Relaxed point defects in Mn3FeSi4 (R3)

Each is one defect in a periodic cell, named by the atoms that it adds and removes. Nearby atoms may have rearranged, and its site needn't be the most stable one. Unless it was free, the lattice is the bulk crystal's, which may come from another functional.

Zr in place of one Si atom (Fe9Mn27Si35Zr, net moment 64.7 μB), relaxed in r2SCAN:
72
Lattice="3.2105 -5.5607 7.794 -6.421 0 7.794 -3.2105 -5.5607 -7.794" pbc="T T T"
Si -3.233 -5.62 -5.953
Fe -3.106 -5.697 -3.667
Mn -1.593 -7.559 -2.596
Mn -5.691 -5.93 -2.624
Mn -2.147 -3.188 -2.497
Si -3.815 -7.084 -1.823
Si -1.568 -5.368 -1.805
Si -4.159 -4.239 -1.83
Mn -2.327 -6.873 0.015
Mn -4.804 -5.66 -0.029
Mn -2.514 -4.106 0.003
Si -4.242 -7.996 0.707
Si -7.002 -5.211 0.717
Si -0.608 -5.164 0.75
Si -4.838 -3.478 0.74
Si -1.674 -9.027 0.753
Si -0.988 -2.436 0.753
Fe -6.434 -7.426 1.418
Fe 0.027 -7.341 1.354
Fe -3.215 -1.864 1.423
Si -3.235 -5.503 1.753
Mn -2.684 -7.723 2.526
Mn -2.383 -10.67 2.564
Mn -4.812 -9.377 2.583
Mn -5.51 -5.035 2.577
Mn 0.886 -5.036 2.598
Mn -7.855 -3.886 2.594
Mn -1.593 -3.822 2.604
Mn -5.716 -2.274 2.591
Mn 0.702 -2.302 2.605
Zr -0.648 -8.898 3.324
Si -1.046 -6.148 3.338
Si -3.803 -3.33 3.349
Si -1.592 -1.631 3.347
Si -4.881 -7.191 3.353
Si -7.364 -6.198 3.36
Fe -3.237 -5.55 4.017
Si -3.213 -9.224 4.332
Si -6.314 -3.731 4.381
Si -0.009 -3.723 4.376
Mn -5.535 -8.747 5.205
Mn -5.7 -5.99 5.206
Mn 0.68 -6.034 5.171
Mn -2.325 -3.171 5.204
Mn -4.777 -1.952 5.203
Mn -1.652 -7.468 5.279
Si -4.198 -4.292 5.946
Si 2.21 -4.316 5.945
Si -4.836 -10.892 5.962
Si -3.838 -7.057 5.962
Si -1.629 -5.309 5.954
Si -6.98 -1.449 5.967
Fe -3.231 -9.274 6.604
Fe -6.398 -3.692 6.632
Fe -0.001 -3.721 6.622
Si -6.432 -7.401 6.939
Si -0.013 -7.415 6.974
Si -3.211 -1.836 6.962
Mn -2.316 -6.877 7.796
Mn -4.808 -5.663 7.8
Mn 1.608 -5.674 7.794
Mn -2.536 -4.12 7.794
Mn -5.525 -1.304 7.822
Mn -5.757 -9.676 7.859
Si -4.197 -7.999 8.54
Si -0.621 -5.197 8.523
Si -4.837 -3.471 8.545
Si -3.217 -5.561 9.565
Si -4.798 -7.211 11.096
Si -1.022 -6.152 11.143
Si -3.814 -3.367 11.142
Fe -3.22 -5.566 11.817

Ir in place of one Mn atom (Fe9IrMn26Si36, net moment 63.1 μB), relaxed in r2SCAN:
72
Lattice="3.2105 -5.5607 7.794 -6.421 0 7.794 -3.2105 -5.5607 -7.794" pbc="T T T"
Si -3.207 -5.566 -6.024
Fe -3.203 -5.563 -3.775
Mn -1.569 -7.551 -2.644
Mn -5.715 -5.989 -2.591
Mn -2.322 -3.179 -2.572
Si -3.803 -7.063 -1.914
Si -1.595 -5.333 -1.885
Si -4.22 -4.289 -1.852
Ir -2.332 -6.907 0.002
Mn -4.832 -5.633 0.011
Mn -2.518 -4.071 -0.003
Si -1.542 -9.057 0.782
Si -4.268 -8.033 0.765
Si -7.033 -5.204 0.758
Si -0.597 -5.178 0.753
Si -4.835 -3.459 0.751
Si -0.989 -2.425 0.755
Fe -6.432 -7.417 1.423
Fe -3.21 -1.843 1.423
Fe 0.038 -7.412 1.476
Si -3.214 -5.49 1.779
Mn -2.317 -10.582 2.599
Mn -4.795 -9.387 2.604
Mn -2.503 -7.855 2.637
Mn -5.522 -5.027 2.588
Mn 0.887 -5.047 2.598
Mn -8.017 -3.817 2.605
Mn -1.589 -3.814 2.591
Mn -5.719 -2.274 2.609
Mn 0.702 -2.276 2.595
Si -4.835 -7.194 3.347
Si -7.404 -6.152 3.333
Si -1.623 -1.622 3.339
Si -0.594 -8.912 3.378
Si -0.998 -6.143 3.368
Si -3.807 -3.338 3.352
Fe -3.22 -5.562 4.018
Si -0.003 -3.716 4.344
Si -3.223 -9.288 4.389
Si -6.414 -3.709 4.374
Mn -5.543 -8.737 5.196
Mn -1.601 -7.531 5.201
Mn -5.724 -5.992 5.194
Mn 0.693 -5.968 5.202
Mn -2.317 -3.179 5.195
Mn -4.802 -1.968 5.2
Si -4.824 -10.896 5.944
Si -3.816 -7.055 5.948
Si -1.64 -5.342 5.943
Si -4.209 -4.3 5.943
Si 2.228 -4.312 5.949
Si -7.025 -1.496 5.953
Fe -3.222 -9.263 6.636
Fe -6.424 -3.709 6.626
Fe -0.02 -3.725 6.572
Si -6.378 -7.413 6.987
Si -0.007 -7.386 6.967
Si -3.209 -1.853 6.969
Mn -5.713 -9.687 7.793
Mn -2.322 -6.875 7.796
Mn -4.8 -5.666 7.798
Mn 1.622 -5.665 7.798
Mn -2.529 -4.144 7.79
Mn -5.526 -1.323 7.792
Si -0.599 -5.187 8.54
Si -4.831 -3.482 8.544
Si -4.197 -8.002 8.555
Si -3.211 -5.566 9.574
Si -0.987 -6.147 11.147
Si -3.805 -3.363 11.123
Si -4.816 -7.194 11.172
Fe -3.206 -5.568 11.821

Ir in place of one Fe atom (Fe8IrMn27Si36, net moment 64 μB), relaxed in r2SCAN:
72
Lattice="3.2105 -5.5607 7.794 -6.421 0 7.794 -3.2105 -5.5607 -7.794" pbc="T T T"
Si -3.21 -5.561 -6.109
Ir -3.21 -5.561 -3.765
Mn -1.574 -7.552 -2.579
Mn -5.753 -5.982 -2.579
Mn -2.304 -3.148 -2.579
Si -3.837 -7.076 -1.792
Si -1.585 -5.346 -1.792
Si -4.209 -4.261 -1.792
Mn -2.315 -6.884 0.014
Mn -4.804 -5.675 0.014
Mn -2.513 -4.123 0.014
Si -1.614 -9.042 0.744
Si -7.024 -5.203 0.744
Si -0.994 -2.437 0.744
Si -4.201 -8.005 0.758
Si -0.598 -5.197 0.758
Si -4.832 -3.48 0.758
Fe -6.421 -7.42 1.428
Fe 0.005 -7.411 1.428
Fe -3.216 -1.851 1.428
Si -3.21 -5.561 1.778
Mn -2.348 -10.578 2.584
Mn -4.803 -9.383 2.595
Mn -2.511 -7.836 2.595
Mn -5.531 -5.029 2.595
Mn 0.896 -5.029 2.595
Mn -7.987 -3.799 2.584
Mn -1.59 -3.817 2.595
Mn -5.725 -2.27 2.595
Mn 0.704 -2.305 2.584
Si -4.817 -7.189 3.349
Si -0.998 -6.138 3.349
Si -3.817 -3.356 3.349
Si -0.583 -8.828 3.358
Si -7.354 -6.203 3.358
Si -1.695 -1.651 3.358
Fe -3.21 -5.561 4.027
Si -3.22 -9.257 4.369
Si -6.407 -3.704 4.369
Si -0.005 -3.721 4.369
Mn -5.53 -8.734 5.196
Mn -1.591 -7.522 5.201
Mn -5.719 -5.983 5.201
Mn 0.697 -5.983 5.196
Mn -2.322 -3.177 5.201
Mn -4.799 -1.966 5.196
Si -4.839 -10.894 5.944
Si -3.809 -7.053 5.949
Si -1.619 -5.333 5.949
Si -4.204 -4.296 5.949
Si 2.223 -4.305 5.944
Si -7.015 -1.483 5.944
Fe -3.212 -9.269 6.616
Fe -6.421 -3.705 6.616
Fe 0.002 -3.708 6.616
Si -6.411 -7.415 6.977
Si -0.004 -7.405 6.977
Si -3.216 -1.862 6.977
Mn -5.714 -9.679 7.78
Mn -2.318 -6.882 7.792
Mn -4.8 -5.673 7.792
Mn 1.608 -5.67 7.78
Mn -2.513 -4.128 7.792
Mn -5.525 -1.334 7.78
Si -4.201 -7.999 8.533
Si -0.604 -5.199 8.533
Si -4.827 -3.484 8.533
Si -3.21 -5.561 9.562
Si -4.823 -7.176 11.139
Si -1.005 -6.149 11.139
Si -3.803 -3.357 11.139
Fe -3.21 -5.561 11.813

Ir in place of one Si atom (Fe9IrMn27Si35, net moment 69.1 μB), relaxed in r2SCAN:
72
Lattice="3.2105 -5.5607 7.794 -6.421 0 7.794 -3.2105 -5.5607 -7.794" pbc="T T T"
Si -3.254 -5.486 -5.961
Fe -3.145 -5.696 -3.707
Mn -1.598 -7.535 -2.59
Mn -5.716 -5.989 -2.608
Mn -2.156 -3.159 -2.514
Si -4.182 -4.254 -1.947
Si -3.818 -7.098 -1.832
Si -1.571 -5.355 -1.821
Mn -2.312 -6.893 0.008
Mn -4.803 -5.654 -0.05
Mn -2.524 -4.102 -0.019
Si -4.242 -8 0.714
Si -6.996 -5.212 0.716
Si -0.61 -5.169 0.747
Si -4.841 -3.47 0.73
Si -0.998 -2.425 0.755
Si -1.581 -9.041 0.877
Fe -6.444 -7.424 1.412
Fe 0.015 -7.357 1.373
Fe -3.215 -1.859 1.427
Si -3.237 -5.497 1.733
Mn -2.684 -7.716 2.534
Mn -2.367 -10.652 2.585
Mn -4.81 -9.385 2.606
Mn -5.517 -5.023 2.569
Mn 0.878 -5.034 2.613
Mn -7.915 -3.881 2.576
Mn -1.584 -3.837 2.603
Mn -5.74 -2.276 2.601
Mn 0.688 -2.273 2.608
Si -4.897 -7.181 3.342
Si -7.374 -6.179 3.348
Si -0.973 -6.249 3.337
Si -3.81 -3.334 3.34
Si -1.608 -1.644 3.342
Ir -0.634 -8.903 3.394
Fe -3.211 -5.567 4.002
Si -3.116 -9.24 4.326
Si -6.347 -3.748 4.375
Si -0.006 -3.718 4.384
Mn -5.504 -8.745 5.194
Mn -5.702 -5.996 5.205
Mn 0.712 -5.988 5.207
Mn -2.328 -3.185 5.196
Mn -4.793 -1.973 5.207
Mn -1.637 -7.48 5.266
Si -4.825 -10.903 5.941
Si -4.202 -4.301 5.945
Si -3.828 -7.055 5.963
Si -1.614 -5.306 5.953
Si 2.222 -4.28 5.958
Si -6.979 -1.437 5.982
Fe -3.217 -9.278 6.588
Fe -6.402 -3.69 6.627
Fe 0.01 -3.726 6.635
Si -6.428 -7.427 6.943
Si -0.008 -7.399 6.98
Si -3.217 -1.855 6.964
Mn -5.71 -9.69 7.8
Mn -2.319 -6.868 7.8
Mn -4.812 -5.671 7.796
Mn 1.615 -5.648 7.807
Mn -2.535 -4.122 7.803
Mn -5.527 -1.294 7.838
Si -4.198 -7.998 8.537
Si -0.616 -5.195 8.537
Si -4.848 -3.475 8.549
Si -3.228 -5.564 9.572
Si -4.9 -7.227 11.124
Si -3.824 -3.359 11.146
Si -1.028 -6.161 11.151
Fe -3.228 -5.564 11.818
